Relaxed structures: Mn3Ba on amorphous Al2O3

The learned potential PET-MAD made the oxide and the electrode by melting and quenching. DFT then relaxed the atoms toward forces of 0.1 eV/Å.

A periodic stack of oxide and electrode (Al58Ba12Mn37O87), relaxed in r2SCAN:
194
Lattice="10.5 0 0 0 10.5 0 0 0 26.645" pbc="T T T"
O 8.935 2.56 0.04
Al 2.567 6.363 0.008
Al 3.122 9.292 0.011
O 0.885 6.744 0.239
O 4.483 10.294 0.218
O 9.018 8.497 0.33
Al 1.729 3.104 0.372
O 9.14 5.898 0.433
O 6.623 6.912 0.373
Al 8.632 10.321 0.46
Al 4.782 1.401 0.668
O 3.491 2.635 0.697
O 1.13 1.474 1.069
O 0.218 3.956 1.064
Al 5.309 6.01 1.131
Al 7.7 7.903 1.351
O 2.099 9.06 1.353
O 3.675 6.519 1.485
Al 0.088 5.697 1.593
O 7.311 9.576 1.677
O 9.316 0.785 1.815
Al 9.442 2.612 1.794
O 5.85 1.392 2.086
O 7.966 3.486 2.41
O 5.961 5.198 2.51
Al 0.45 0.801 2.696
O 1.322 6.15 2.832
O 7.559 7.113 2.923
Al 7.816 5.237 3.013
Al 1.923 9.282 3.016
Al 6.615 10.492 2.952
O 9.562 5.524 3.15
Al 2.982 6.541 3.087
Al 6.634 2.585 3.157
O 10.45 2.385 3.392
O 2.179 0.499 3.458
O 0.168 9.589 3.453
O 2.845 8.088 3.93
O 7.346 1.202 4.085
O 5.302 3.22 4.117
O 3.61 5.289 4.133
O 5.926 9.33 4.122
Al 5.414 5.058 4.232
Al 0.296 6.025 4.318
Al 6.941 7.82 4.428
O 7.256 4.792 4.657
Al 0.197 2.928 5.079
O 5.662 6.721 5.118
Al 10.173 9.142 5.131
Al 2.34 0.707 5.212
O 0.98 4.615 5.209
O 0.542 7.491 5.291
O 8.377 8.321 5.317
O 4.157 0.916 5.563
Al 4.931 2.542 5.699
Al 2.742 4.85 5.685
Al 2.36 8.107 5.699
Al 5.208 9.961 5.698
Al 7.911 1.228 5.821
O 9.059 2.799 5.848
O 1.429 2.003 5.854
O 1.576 9.706 5.881
Al 7.722 3.975 6.137
O 9.283 10.455 6.154
O 4.117 8.727 6.293
O 6.599 2.551 6.391
O 3.941 3.797 6.4
O 2.954 6.503 6.394
O 6.737 10.353 6.49
Al 4.68 7.077 6.61
Al 8.096 9.261 6.904
O 7.771 5.003 7.499
O 5.546 6.672 8.032
O 8.199 7.971 8.058
Al 7.308 6.442 8.488
Ba 1.473 0.635 8.766
Ba 5.078 3.86 8.975
Ba 9.082 3.492 9.365
Ba 0.316 7.095 9.402
Mn 5.219 7.284 10.024
Mn 7.938 8.761 9.95
Mn 6.301 9.982 10.345
Mn 8.767 0.228 10.482
Mn 7.454 6.151 10.939
Mn 4.197 9.574 10.907
Mn 4.522 1.292 11.211
Mn 6.938 1.56 11.311
Mn 3.439 7.414 11.264
Mn 1.839 9.379 11.266
Mn 5.393 5.804 11.603
Mn 10.124 9.31 11.607
Mn 6.616 3.827 11.87
Ba 2.26 4.166 11.902
Mn 5.999 8.235 11.907
Mn 0.024 0.946 12.022
Mn 8.521 7.609 12.019
Mn 2.696 0.651 12.337
Mn 8.748 2.401 12.257
Mn 8.655 4.85 12.266
Mn 7.69 9.933 12.304
Mn 1.704 7.737 12.611
Mn 10.281 6.538 12.778
Mn 5.479 0.063 12.869
Mn 5.143 2.569 12.872
Mn 3.508 9.115 13.104
Mn 6.844 6.472 13.439
Mn 4.246 6.61 13.351
Mn 1.082 10.033 13.54
Mn 9.194 0.244 13.576
Mn 7.209 1.796 13.78
Mn 5.099 4.644 13.769
Mn 10.055 8.453 13.827
Mn 7.204 4.012 13.995
Mn 5.287 8.46 14.065
Mn 7.793 8.509 14.101
Mn 8.681 6.034 14.242
Mn 6.753 10.261 14.673
Ba 10.414 3.133 14.775
Ba 3.706 1.03 15.446
Ba 2.047 7.069 15.769
Ba 6.278 6.887 16.636
Ba 9.3 9.835 16.976
Ba 6.882 3.036 17.223
O 2.123 6.889 18.727
O 5.004 5.525 18.83
O 9.786 7.978 19.188
O 5.681 2.18 19.383
O 7.894 4.591 19.41
Al 7.123 0.863 19.613
Al 3.576 6.244 19.559
Ba 2.624 9.716 19.616
Al 0.648 6.995 19.75
Al 6.505 5.557 19.782
O 6.914 7.267 19.765
Al 9.428 4.022 20.143
Al 8.399 8.182 20.252
O 7.31 9.629 20.324
O 0.153 5.411 20.535
O 4.175 7.629 20.587
Al 5.791 8.598 20.768
Al 5.843 2.944 20.926
O 2.877 5.522 21.039
O 4.763 10.088 21.035
O 1.341 7.962 21.144
O 7.246 1.812 21.243
O 6.012 4.789 21.382
Al 1.387 5.043 21.805
O 9.046 7.755 21.887
O 9.162 3.686 22.033
Al 2.92 7.151 22.042
O 4.83 2.331 22.227
O 6.406 7.759 22.227
Al 4.425 0.598 22.357
Al 8.181 2.298 22.561
Al 5.863 6.098 22.618
O 1.381 3.505 22.731
Al 0.151 7.72 22.726
O 2.708 0.906 22.981
O 1.377 6.402 22.983
O 4.259 6.422 23.248
O 3.183 8.68 23.164
Al 7.914 7.792 23.34
O 0.403 9.5 23.271
O 9.588 1.58 23.413
Al 10.248 3.342 23.435
Al 2.059 9.902 23.681
Al 2.409 2.515 23.778
O 7.962 9.595 23.797
O 5.294 0.51 23.909
Al 5.372 2.304 24.015
O 7.123 2.551 23.96
O 7.063 6.185 23.958
Al 9.528 10.389 24.031
O 9.551 7.464 24.338
Al 4.288 7.834 24.316
O 3.882 3.228 24.382
O 10.078 4.366 24.757
Al 6.485 10.022 24.791
O 5.78 8.462 24.856
O 1.46 2.26 25.287
O 2.103 10.114 25.424
Al 6.702 5.758 25.609
O 9.925 0.06 25.745
Al 7.384 2.436 25.805
O 3.304 7.703 25.781
O 7.489 4.275 25.916
O 7.342 0.541 25.995
O 5.565 2.44 26.004
Al 0.957 0.758 26.131
Al 4.11 3.76 26.067
Al 9.881 7.244 26.053
Al 9.251 4.277 26.234
O 5.064 5.235 26.185
O 2.525 4.637 26.355

A periodic stack of oxide and electrode (Al58Ba12Mn37O87), relaxed in r2SCAN:
194
Lattice="10.5 0 0 0 10.5 0 0 0 27.2281" pbc="T T T"
O 9.875 1.062 0.077
O 2.247 1.723 0.372
O 7.104 2.589 0.382
O 6.801 7.637 0.707
Al 8.219 1.294 0.888
O 2.147 9.745 0.945
Al 2.085 7.925 1.053
Al 0.271 9.959 1.078
O 5.058 3.674 1.227
O 4.022 7.915 1.228
O 0.153 3.245 1.266
Al 6.851 4.269 1.258
Al 1.337 4.725 1.463
Al 2.359 0.792 1.835
O 0.34 8.309 1.829
O 2.05 6.419 2.021
O 10.293 5.392 2.267
O 6.403 5.665 2.42
O 8.545 0.817 2.499
Al 9.585 3.814 2.512
Al 7.133 7.26 2.466
O 0.746 0.55 2.552
Al 4.052 3.335 2.65
O 7.85 3.809 2.647
O 2.527 4.144 2.665
O 3.617 1.545 2.932
Al 10.468 7.002 2.935
Al 4.319 8.033 2.968
O 6.044 8.412 3.287
O 8.695 7.326 3.36
Al 9.887 1.088 3.548
Al 2.445 5.66 3.729
O 9.948 2.84 3.945
O 3.577 9.392 3.889
Al 6.667 4.574 3.963
O 4.946 3.881 4.096
O 3.953 6.653 4.05
Al 4.114 0.582 4.336
O 1.077 6.705 4.341
O 5.874 0.459 4.75
Al 6.281 9.223 4.873
O 6.72 6.157 4.987
O 7.362 3.316 5.149
Al 8.429 6.882 5.146
O 9.784 0.35 5.163
O 2.375 4.48 5.151
O 9.213 5.314 5.216
Al 9.11 3.635 5.318
Al 5.068 6.58 5.504
O 7.765 8.725 5.609
Al 3.311 9.043 5.737
Al 6.529 1.888 5.785
Al 3.973 3.883 5.849
O 3.291 0.337 5.912
O 5.012 8.362 5.88
Al 0.946 6.883 6.115
O 9.859 7.67 6.105
Al 9.393 9.345 6.055
O 4.928 2.394 6.308
Al 1.315 3.944 6.534
O 10.226 2.917 6.572
O 4.541 5.371 6.597
O 2.153 8.097 6.562
Al 9.493 1.255 6.814
O 7.737 1.296 6.871
O 2.716 3.058 7.14
O 0.973 5.516 7.25
Al 3.666 1.494 7.376
O 9.755 10.171 7.584
Ba 7.236 9.711 8.747
Ba 3.426 5.66 9.04
Ba 1.373 9.561 9.299
Ba 9.472 5.632 9.424
Mn 4.654 8.727 10.751
Ba 4.888 1.828 11.035
Mn 5.144 6.806 11.466
Mn 7.22 7.696 11.495
Mn 9.405 8.304 11.582
Ba 10.258 2.1 11.745
Mn 6.619 5.205 11.686
Mn 0.78 7.224 11.805
Mn 2.94 8.032 11.836
Mn 7.64 9.921 11.975
Mn 2.614 5.647 12.282
Mn 8.806 5.985 12.535
Mn 4.732 4.673 12.718
Mn 2.999 10.052 12.746
Mn 5.239 8.941 12.774
Mn 0.987 9.438 12.846
Mn 2.337 3.737 13.084
Mn 0.331 5.435 13.206
Mn 9.255 9.992 13.441
Mn 6.481 6.179 13.599
Mn 4.137 6.913 13.562
Mn 7.745 8.122 13.622
Mn 10.003 7.67 13.739
Mn 6.511 10.369 13.742
Mn 4.379 0.987 13.963
Mn 4.058 3.257 14.154
Mn 1.933 7.949 14.179
Ba 7.387 2.909 14.458
Mn 2.524 5.391 14.65
Mn 8.673 5.984 14.751
Mn 3.912 9.058 14.783
Mn 5.006 5.325 15.109
Mn 5.97 8.135 15.127
Mn 10.43 9.108 15.227
Mn 0.763 6.41 15.289
Mn 8.033 9.821 15.337
Ba 1.643 1.495 15.53
Mn 5.261 0.11 15.562
Mn 3.777 6.909 15.812
Mn 8.641 7.829 15.812
Mn 6.707 6.24 15.951
Ba 1.8 8.704 17.806
Ba 4.437 4.015 17.892
Ba 9.489 5.176 18.003
Ba 6.239 9.043 18.263
Al 2.789 1.169 19.4
O 4.463 1.793 20.204
O 2.065 10.203 20.154
O 7.505 1.052 20.326
O 7.885 8.503 20.256
O 2.12 2.516 20.547
O 9.884 3.615 20.493
O 9.929 0.815 20.714
O 4.629 4.477 20.669
O 5.229 9.831 20.823
Al 8.856 2.212 20.851
Al 8.606 10.006 20.903
Al 5.818 0.951 20.973
Al 3.707 3.075 21.18
Al 7.397 7.249 21.35
Al 0.765 10.303 21.265
Al 0.933 3.544 21.355
O 5.562 7.226 21.382
O 10.129 8.985 21.627
O 7.293 5.395 21.663
Al 5.481 5.497 21.728
O 2.075 4.788 21.859
Al 4.76 8.701 22.002
O 8.339 2.693 22.525
O 6.023 1.595 22.599
O 8.169 10.236 22.619
Al 8.184 4.439 22.904
O 1.154 0.17 22.996
O 3.83 3.055 22.976
O 8.021 7.583 22.951
O 3.255 8.758 23.027
O 0.623 2.932 23.06
Al 3.158 4.694 23.212
Al 9.29 8.853 23.24
O 4.775 5.493 23.405
Al 7.687 1.221 23.492
O 5.619 8.983 23.548
O 9.599 5.093 23.741
Al 1.753 9.229 23.834
Al 0.434 1.448 23.985
Al 5.052 2.117 24.019
O 0.305 8.286 24.184
Al 0.526 4.24 24.262
Al 6.983 8.186 24.26
O 7.29 4.551 24.466
Al 4.186 9.509 24.53
O 4.02 0.804 24.578
O 9.324 0.981 24.558
O 2.087 5.091 24.564
O 6.575 1.231 24.932
O 8.335 9.059 24.943
Al 5.642 5.222 25.017
O 1.425 1.743 25.386
O 5.065 3.486 25.429
O 6.565 6.893 25.405
O 2.543 9.612 25.373
Al 8.787 4.799 25.53
O 10.173 3.682 25.756
Al 0.144 7.75 25.889
O 5.198 9.114 26.04
Al 9.052 10.382 25.99
Al 2.88 0.854 26.071
O 9.356 6.539 26.058
Al 2.615 5.685 26.188
O 4.358 6.143 26.211
Al 6.048 0.179 26.271
O 1.681 7.176 26.625
Al 7.762 6.809 26.742
O 10.221 9.223 26.728
Al 0.693 2.555 26.93
O 4.703 1.087 27.009
Al 5.384 2.696 27.007
Al 5.116 7.622 27.05
O 1.946 4.402 27.101
O 7.626 5.07 27.066
O 7.583 10.482 27.088

A periodic stack of oxide and electrode (Al58Ba12Mn37O87), relaxed in r2SCAN:
194
Lattice="10.5 0 0 0 10.5 0 0 0 26.9789" pbc="T T T"
O 8.55 8.521 0.091
O 6.449 0.244 0.261
O 0.933 1.196 0.407
O 5.936 7.611 0.489
O 8.564 2.293 0.578
Al 6.681 6.05 0.693
Al 6.899 9.046 0.715
Al 9.638 7.32 0.848
Al 2.588 1.412 1.14
Al 3.636 6.2 1.308
Al 10.109 1.958 1.384
O 5.17 5.161 1.393
Al 2.135 8.854 1.481
Al 7.376 1.157 1.64
O 8.214 6.458 1.683
O 0.659 7.816 1.786
O 3.261 2.81 1.955
O 6.179 2.34 2.141
Al 4.929 3.507 2.317
O 2.379 5.354 2.304
O 3.398 7.799 2.291
O 7.161 9.719 2.347
O 2.349 10.474 2.257
O 9.086 0.949 2.479
O 0.479 3.061 2.479
Al 1.232 6.507 2.996
Al 2.376 3.607 3.326
O 10.229 5.7 3.294
Al 8.513 6.012 3.337
Al 10.167 3.878 3.886
O 4.195 4.111 3.861
Al 2.084 0.281 3.997
Al 7.113 9.106 3.964
O 8.302 4.388 4.073
Al 3.695 7.96 4.126
Al 9.37 0.76 4.172
O 8.078 7.511 4.222
O 2.612 1.905 4.367
O 1.871 7.317 4.436
O 5.519 8.548 4.46
O 0.399 10.313 4.536
O 1.285 4.238 4.693
O 9.849 2.323 4.828
O 3.161 9.595 4.763
O 7.855 0.04 4.929
Al 4.508 4.868 5.428
O 4.253 6.67 5.41
O 5.385 1.694 5.71
Al 3.705 2.072 5.799
Al 7.691 4.251 5.807
Al 8.489 7.152 5.934
O 6.068 4.715 6.099
Al 1.228 7.296 6.098
Al 5.507 7.799 6.104
O 10.032 8.005 6.156
Al 0.153 9.681 6.222
Al 6.907 1.102 6.255
O 3.37 3.785 6.403
O 8.752 5.515 6.434
Al 1.599 4.275 6.466
Al 3.239 9.779 6.542
Al 9.775 2.22 6.611
O 7.987 2.594 6.562
O 7.089 7.742 6.764
O 1.693 8.92 6.874
O 10.01 0.535 7.039
O 2.999 0.926 6.952
O 1.578 5.929 7.059
O 4.618 8.914 7.187
O 0.513 3.196 7.335
O 6.708 0.24 7.778
Al 5.538 9.604 8.711
Ba 1.322 0.827 9.101
Ba 5.222 3.105 9.103
Ba 8.222 6.927 9.081
Mn 7.572 0.375 9.591
Ba 2.583 6.986 9.582
Ba 9.769 3.53 10.733
Mn 4.931 8.5 10.901
Mn 7.108 8.977 10.93
Mn 5.662 0.315 10.984
Mn 9.028 10.383 11.162
Mn 7.333 1.688 11.289
Mn 3.417 0.381 11.373
Mn 5.648 6.378 11.455
Mn 0.412 9.312 11.896
Mn 6.744 3.919 12.028
Mn 7.74 6.224 12.011
Mn 2.957 2.514 12.306
Mn 2.528 9.074 12.292
Mn 1.015 0.83 12.436
Mn 5.069 1.926 12.411
Mn 4.404 4.486 12.378
Mn 8.666 8.298 12.39
Mn 9.43 1.231 12.863
Mn 4.048 7.248 12.851
Mn 7.241 10.301 12.895
Mn 6.243 8.072 13.011
Mn 4.734 9.861 12.954
Ba 0.813 6.299 13.375
Mn 7.504 2.139 13.628
Mn 5.999 5.742 13.708
Mn 2.991 0.675 13.783
Mn 7.971 4.22 13.758
Mn 9.767 9.785 13.819
Mn 5.707 3.495 14.169
Mn 7.97 6.516 14.182
Mn 1.603 9.673 14.319
Mn 5.461 1.018 14.414
Mn 3.75 3.032 14.412
Mn 3.924 5.405 14.356
Mn 3.534 8.546 14.578
Mn 8.029 8.57 14.627
Mn 5.962 9.415 14.921
Ba 0.685 2.613 15.14
Mn 5.185 7.322 15.167
Ba 8.092 0.937 16.378
Ba 3.699 0.108 17.121
Ba 6.848 5.259 17.086
Ba 10.012 8.054 17.135
Ba 3.042 5.931 17.313
O 9.109 1.34 18.89
O 6.739 3.381 19.493
Al 8.435 10.202 19.469
O 9.761 6.584 19.83
O 10.228 9.533 19.789
O 2.55 9.748 19.771
Al 8.116 2.353 19.876
O 6.992 6.188 19.983
O 3.215 6.679 20.018
O 4.631 1.431 20.152
O 1.327 1.884 20.348
O 5.244 8.902 20.258
Al 8.539 5.46 20.436
Al 3.465 8.399 20.432
Al 1.077 10.497 20.372
O 7.32 0.836 20.54
Al 5.373 3.088 20.492
O 9.224 3.685 20.54
O 3.635 3.763 20.472
Al 6.625 7.763 20.662
Al 9.752 8.085 20.738
Al 5.728 0.103 20.778
Al 3.056 2.046 20.752
O 8.097 8.718 20.849
Al 2.938 5.322 21.113
Al 0.347 3.243 21.205
O 1.175 4.889 21.495
O 0.986 10.26 22.115
O 8.733 5.859 22.201
O 0.326 7.703 22.178
O 3.168 8.254 22.193
O 5.53 2.972 22.271
O 3.073 1.558 22.444
O 6.139 7.478 22.417
O 5.421 0.061 22.495
Al 0.033 5.986 22.5
O 3.938 5.571 22.632
O 0.434 2.612 22.863
Al 4.429 7.273 23.024
Al 1.597 8.725 23.085
Al 1.554 1.027 23.247
Al 4.694 1.604 23.273
Al 7.408 6.49 23.313
Al 5.062 4.307 23.406
O 6.354 5.284 23.92
O 0.2 5.351 24.137
Al 5.701 9.672 24.054
O 4.093 3.121 24.302
O 2.086 10.027 24.284
Al 0.401 3.458 24.499
O 1.896 7.414 24.483
O 4.539 8.283 24.519
O 8.54 7.034 24.601
O 7.261 9.387 24.621
O 4.975 0.617 24.766
O 1.431 1.822 24.926
O 9.312 3.695 25.279
Al 8.718 8.793 25.272
O 10.164 9.744 25.294
Al 9.158 5.547 25.445
Al 2.878 2.81 25.508
O 1.803 4.213 25.583
Al 1.459 6.008 25.583
Al 3.069 8.205 25.58
Al 1.121 0.029 25.804
O 6.352 2.735 25.911
Al 5.438 1.353 26.283
Al 7.88 3.334 26.31
O 7.706 5.125 26.538
O 10.391 6.299 26.549
O 3.646 1.704 26.699
O 2.917 6.678 26.679
O 2.306 9.349 26.764

A periodic stack of oxide and electrode (Al58Ba12Mn37O87), relaxed in r2SCAN:
194
Lattice="10.5 0 0 0 10.5 0 0 0 26.6912" pbc="T T T"
Al 4.738 4.996 0.225
O 8.015 2.587 0.413
Al 7.485 6.893 0.38
O 5.239 3.252 0.457
O 5.723 6.376 0.509
O 3.022 5.144 0.714
O 3.576 8.37 0.829
O 4.378 0.608 0.877
Al 1.959 7.469 1.027
O 0.54 6.214 1.088
Al 2.749 10.055 1.053
Al 0.532 1.986 1.187
O 6.765 8.433 1.307
Al 8.277 0.796 1.549
Al 6.745 3.085 1.509
O 1.387 3.393 1.638
Al 5.111 7.863 1.704
O 1.281 9.028 1.716
O 1.921 0.993 1.783
O 8.366 6.73 1.973
Al 1.961 4.993 2.25
O 9.003 9.752 2.204
O 6.74 1.395 2.292
O 9.657 1.738 2.286
Al 5.164 0.621 2.483
Al 9.962 6.238 2.522
O 6.677 4.4 2.579
O 2.468 6.719 2.637
Al 7.983 8.378 2.591
Al 2.511 2.36 2.896
O 4.987 9.416 2.857
Al 0.073 9.3 3.007
O 3.114 4.023 3.266
O 5.105 6.882 3.292
O 4.079 1.58 3.494
O 0.414 5.082 3.46
O 9.893 7.727 3.58
Al 6.355 5.543 3.858
Al 10.054 1.654 3.977
O 1.253 2.084 4.169
Al 3.28 7.167 4.17
O 7.428 8.518 4.288
Al 5.722 9.029 4.431
O 10.25 10.427 4.378
O 1.889 8.354 4.758
O 5.902 0.281 4.921
Al 3.733 4.369 4.884
O 7.784 6.008 4.874
O 5.346 4.84 5.104
Al 8.877 7.349 5.094
O 8.789 2.197 5.177
Al 0.902 5.091 5.169
O 2.621 5.736 5.202
Al 4.468 1.476 5.299
O 4.349 8.346 5.34
O 3.365 2.893 5.737
Al 7.175 1.244 5.802
O 3.033 0.488 5.886
Al 1.825 1.993 5.886
O 10.447 6.348 5.898
Al 2.941 9.245 5.953
Al 9.742 10.337 6.105
O 0.741 3.62 6.169
Al 0.824 7.845 6.164
O 9.689 8.59 6.245
O 5.805 2.183 6.462
O 8.164 0.196 6.714
O 0.341 1.171 6.695
Al 9.8 2.684 6.674
Ba 6.723 4.831 7.325
O 1.906 8.667 7.263
O 8.949 3.39 7.955
Al 5.003 1.984 8.196
Ba 7.188 8.857 8.393
Ba 2.278 10.212 9.392
Mn 8.286 2.794 9.635
Ba 0.935 4.371 9.726
Mn 5.548 0.49 9.977
Mn 4.022 3.024 10.233
Mn 6.167 2.729 10.274
Mn 7.639 0.84 10.486
Mn 4.859 5.023 10.451
Mn 5.339 7.181 10.72
Mn 7.094 5.029 10.915
Mn 4.778 9.322 11.091
Mn 6.997 9.34 11.475
Mn 7.339 7.182 11.641
Mn 8.151 3.263 11.651
Mn 4.429 1.224 11.768
Mn 3.397 7.075 11.815
Mn 3.333 4.913 12.044
Mn 6.739 1.355 12.36
Mn 5.498 3.53 12.397
Ba 10.082 0.914 12.532
Mn 3.144 2.726 12.541
Ba 0.047 7.627 12.588
Mn 5.67 5.779 12.686
Mn 3.178 9.176 12.676
Mn 7.896 4.979 13.113
Mn 5.282 8.077 13.104
Mn 5.323 10.35 13.314
Mn 7.426 9.232 13.603
Mn 2.946 0.64 13.677
Mn 7.362 6.936 13.866
Mn 3.577 6.761 13.977
Mn 7.495 2.609 14.091
Mn 4.034 4.497 14.11
Mn 5.301 2.277 14.256
Ba 0.454 4.18 14.3
Mn 6.376 4.564 14.616
Mn 7.178 0.508 14.745
Mn 3.748 8.796 14.849
Mn 3.255 2.605 14.872
Mn 5.552 6.66 15.121
Mn 4.476 0.378 15.246
Mn 5.888 8.826 15.333
Ba 1.114 0.431 16.441
Ba 8.409 7.304 16.713
Ba 3.609 5.029 17.078
Ba 6.792 2.16 17.215
Ba 4.622 8.954 18.365
O 9.45 6.015 18.804
O 0.014 0.583 19.288
O 2.849 0.332 19.527
O 7.783 1.855 19.802
Al 10.173 7.251 19.834
Al 8.994 4.765 19.931
O 1.194 8.277 19.861
Al 1.262 10.097 19.954
Al 9.468 1.636 20.175
O 10.115 3.378 20.154
O 7.277 4.469 20.186
O 4.912 2.918 20.255
Al 3.491 1.744 20.363
O 8.954 8.272 20.481
O 6.171 7.337 20.62
Al 6.655 2.86 20.669
O 2.531 3.257 20.733
O 0.779 5.944 20.723
Al 1.029 4.115 20.967
O 3.369 5.895 21.138
Al 2.069 7.204 21.159
Al 4.061 4.225 21.313
O 3.543 8.356 21.276
Al 7.473 8.466 21.351
Al 7.142 5.899 21.465
O 8.931 5.624 21.554
Al 4.726 6.994 21.712
O 1.452 10.324 21.727
O 6.934 10.001 21.82
O 9.41 1.093 21.933
O 5.59 5.168 21.947
O 3.977 0.928 21.955
Al 3.153 9.863 22.112
O 6.567 2.179 22.372
Al 7.727 0.803 22.577
Al 10.369 6.03 22.605
O 0.622 4.36 22.658
O 7.372 7.323 22.74
O 1.137 7.385 22.787
Al 0.303 0.519 22.879
O 4.202 3.544 23.007
Al 4.912 1.935 23.116
O 4.799 6.882 23.526
O 0.927 1.916 23.82
Al 5.023 5.053 23.788
O 3.074 9.226 23.752
Al 0.199 3.517 24.134
O 9.687 5.925 24.224
Al 6.416 7.385 24.247
O 8.023 0.554 24.302
Al 1.467 8.433 24.272
O 0.546 9.982 24.293
O 6.659 5.392 24.517
O 8.982 3.263 24.616
O 4.729 1.169 24.744
Al 8.313 4.938 24.884
O 5.718 9.15 24.852
Al 4.138 9.91 24.99
Al 1.38 0.958 25.304
O 4.066 4.753 25.263
Al 7.372 9.664 25.403
O 0.901 4.508 25.464
O 7.671 7.886 25.51
Al 8.647 1.709 25.688
O 1.255 7.447 25.758
O 2.638 2.405 25.954
Al 2.51 4.17 25.994
Al 0.004 6.073 25.959
O 2.597 10.293 25.954
O 10.465 1.489 26.286
Al 4.303 1.913 26.362
O 8.727 5.645 26.443
O 8.036 0.171 26.634

A periodic stack of oxide and electrode (Al58Ba12Mn37O87), relaxed in r2SCAN:
194
Lattice="10.5 0 0 0 10.5 0 0 0 25.9607" pbc="T T T"
O 10.248 10.234 0.038
O 7.768 8.478 0.151
Al 10.06 3.452 0.376
O 2.176 6.06 0.52
O 7.146 5.795 0.728
Al 0.504 6.455 0.692
O 1.352 3.328 1.03
O 4.551 1.686 1.206
O 9.248 2.018 1.196
O 4.252 4.635 1.283
O 10.068 5.062 1.348
O 2.985 9.768 1.406
O 6.833 0.22 1.47
Al 7.479 1.857 1.52
O 6.661 3.438 1.494
Al 10.12 0.503 1.645
Al 5.088 10.416 1.738
Al 7.476 9.073 1.848
O 0.546 7.848 1.899
Al 3.024 5.686 2
Al 5.013 3.231 2.116
O 5.688 8.702 2.158
O 1.087 1.148 2.345
Al 2.114 8.518 2.416
Al 7.186 5.995 2.495
O 9.145 9.743 2.506
O 3.324 7.305 2.733
O 8.045 7.542 2.701
Al 1.533 3.025 2.762
Al 2.68 0.545 2.938
Al 9.787 4.837 3.082
Al 9.689 8.031 3.191
O 7.594 1.927 3.347
O 8.079 4.724 3.348
O 4.44 0.236 3.353
O 2.256 4.827 3.353
O 5.73 6.165 3.474
Al 4.915 7.739 3.466
O 2.888 2.232 3.576
O 0.043 3.374 3.69
O 5.489 3.528 3.799
O 10.145 6.331 3.826
O 1.867 9.631 3.802
Al 7.292 3.486 4.361
Al 8.213 1.003 4.687
O 9.973 0.667 4.901
Al 5.128 4.957 4.881
O 10.114 8.457 4.939
O 4.953 8.754 4.939
Al 5.137 0.033 4.987
Al 2.518 5.351 5.134
Al 10.34 2.425 5.206
Al 0.69 9.85 5.178
Al 3.116 2.406 5.346
O 3.992 6.387 5.27
O 6.865 0.226 5.452
O 8.562 2.653 5.505
Al 10.242 6.718 5.539
O 3.642 4.049 5.644
O 6.632 4.561 5.78
O 4.239 1.212 5.934
O 1.419 2.452 5.915
O 1.211 5.962 6.067
Al 4.71 7.648 6.336
O 8.948 6.385 6.637
O 1.38 9.944 6.731
O 6.285 7.134 6.785
Al 7.311 5.735 7.131
Ba 8.148 8.975 7.382
O 3.666 8.404 7.471
Ba 6.351 2.18 7.658
Al 2.01 8.912 8.044
Ba 1.754 1.595 8.464
Ba 0.146 6.041 8.856
Mn 4.428 9.152 9.128
Mn 7.044 7.231 10.128
Mn 0.511 9.034 10.248
Mn 8.81 0.288 10.34
Mn 6.487 9.39 10.41
Mn 2.778 9.594 10.352
Mn 4.666 0.639 10.505
Mn 8.748 8.453 10.611
Mn 4.377 7.761 10.688
Mn 6.609 1.315 10.792
Ba 4.913 4.538 10.929
Mn 0.438 0.598 11.149
Ba 9.219 3.747 11.492
Mn 2.394 7.341 11.638
Mn 2.578 1.087 11.851
Mn 0.203 7.432 11.926
Mn 8.159 6.907 12.124
Mn 5.969 7.707 12.131
Mn 8.319 0.805 12.26
Mn 3.943 9.374 12.332
Mn 1.647 9.366 12.507
Mn 9.86 9.612 12.508
Mn 5.845 10.494 12.464
Mn 4.459 1.818 12.723
Mn 7.689 9.123 12.726
Mn 6.526 2.102 13.192
Mn 3.783 7.302 13.299
Mn 0.136 1.159 13.408
Mn 9.429 7.639 13.801
Mn 2.192 0.731 13.905
Mn 1.311 7.676 13.954
Ba 2.123 4.301 14.085
Mn 5.576 8.596 14.12
Mn 8.588 1.827 14.206
Mn 4.46 0.335 14.398
Mn 3 9.027 14.446
Mn 0.45 9.539 14.573
Mn 8.838 10.238 14.644
Mn 6.524 0.317 14.655
Ba 7.074 5.254 14.701
Mn 7.633 8.412 14.816
Ba 4.594 8.17 17.047
Ba 10.27 1.913 17.212
Ba 0.008 7.51 17.186
Al 3.068 5.062 18.066
Ba 5.79 3.157 18.157
O 4.524 5.918 18.629
O 3.252 3.563 19.023
Al 8.496 5.145 19.019
O 8.534 1.905 19.257
O 3.76 8.889 19.484
O 6.847 5.102 19.591
O 9.105 7.945 19.562
O 6.695 9.982 19.611
O 1.295 7.209 19.671
O 0.476 3.09 19.83
O 0.574 0.463 20.197
Al 7.329 1.059 20.187
Al 5.449 6.06 20.197
Al 7.672 8.594 20.198
Al 2.173 3.055 20.265
O 9.641 5.459 20.448
Al 2.735 7.798 20.412
Al 5.148 9.382 20.351
Al 9.868 1.698 20.516
O 5.874 1.961 20.469
O 6.054 7.771 20.474
Al 10.309 7.108 20.554
O 3.733 6.444 21.108
O 2.893 1.661 21.193
Al 1.783 0.241 21.384
O 8.534 0.52 21.361
Al 0.062 4.253 21.394
O 1.869 4.341 21.56
Al 4.632 1.851 21.727
O 2.155 8.973 21.655
O 4.802 10.376 21.753
O 9.942 2.715 21.995
O 6.14 5.791 22.039
O 7.861 8.532 21.957
O 4.541 3.731 22.114
Al 3.335 5.076 22.175
O 0.087 7.369 22.354
Al 6.623 7.392 22.556
Al 8.49 10.02 22.791
Al 6.084 4.26 22.886
O 1.016 0.173 23.025
O 7.444 3.151 23.017
O 9.878 4.908 23.083
Al 1.018 8.823 23.062
O 5.214 8.273 23.325
O 5.236 1.594 23.471
Al 5.278 10.122 23.457
Al 9.262 3.248 23.57
Al 9.518 6.524 23.611
O 7.008 10.339 23.689
O 3.407 5.771 23.828
O 9.715 9.19 23.778
Al 7.196 1.61 23.917
O 9 1.317 23.977
O 7.705 6.851 23.97
Al 3.883 7.454 24.22
O 2.441 8.586 24.44
Al 0.186 0.858 24.486
O 5.82 4.555 24.661
O 0.383 2.766 24.758
O 3.606 3.21 25.105
O 4.508 10.421 25.148
O 1.937 0.919 25.322
Al 4.84 1.821 25.299
O 8.703 3.903 25.27
O 10.141 7.116 25.254
Al 4.197 5.016 25.369
Al 9.39 8.773 25.448
O 6.65 2.098 25.521
Al 2.014 2.654 25.515
O 4.94 6.883 25.538
Al 6.764 7.06 25.528
Al 2.839 9.963 25.56
Al 7.064 4.115 25.862
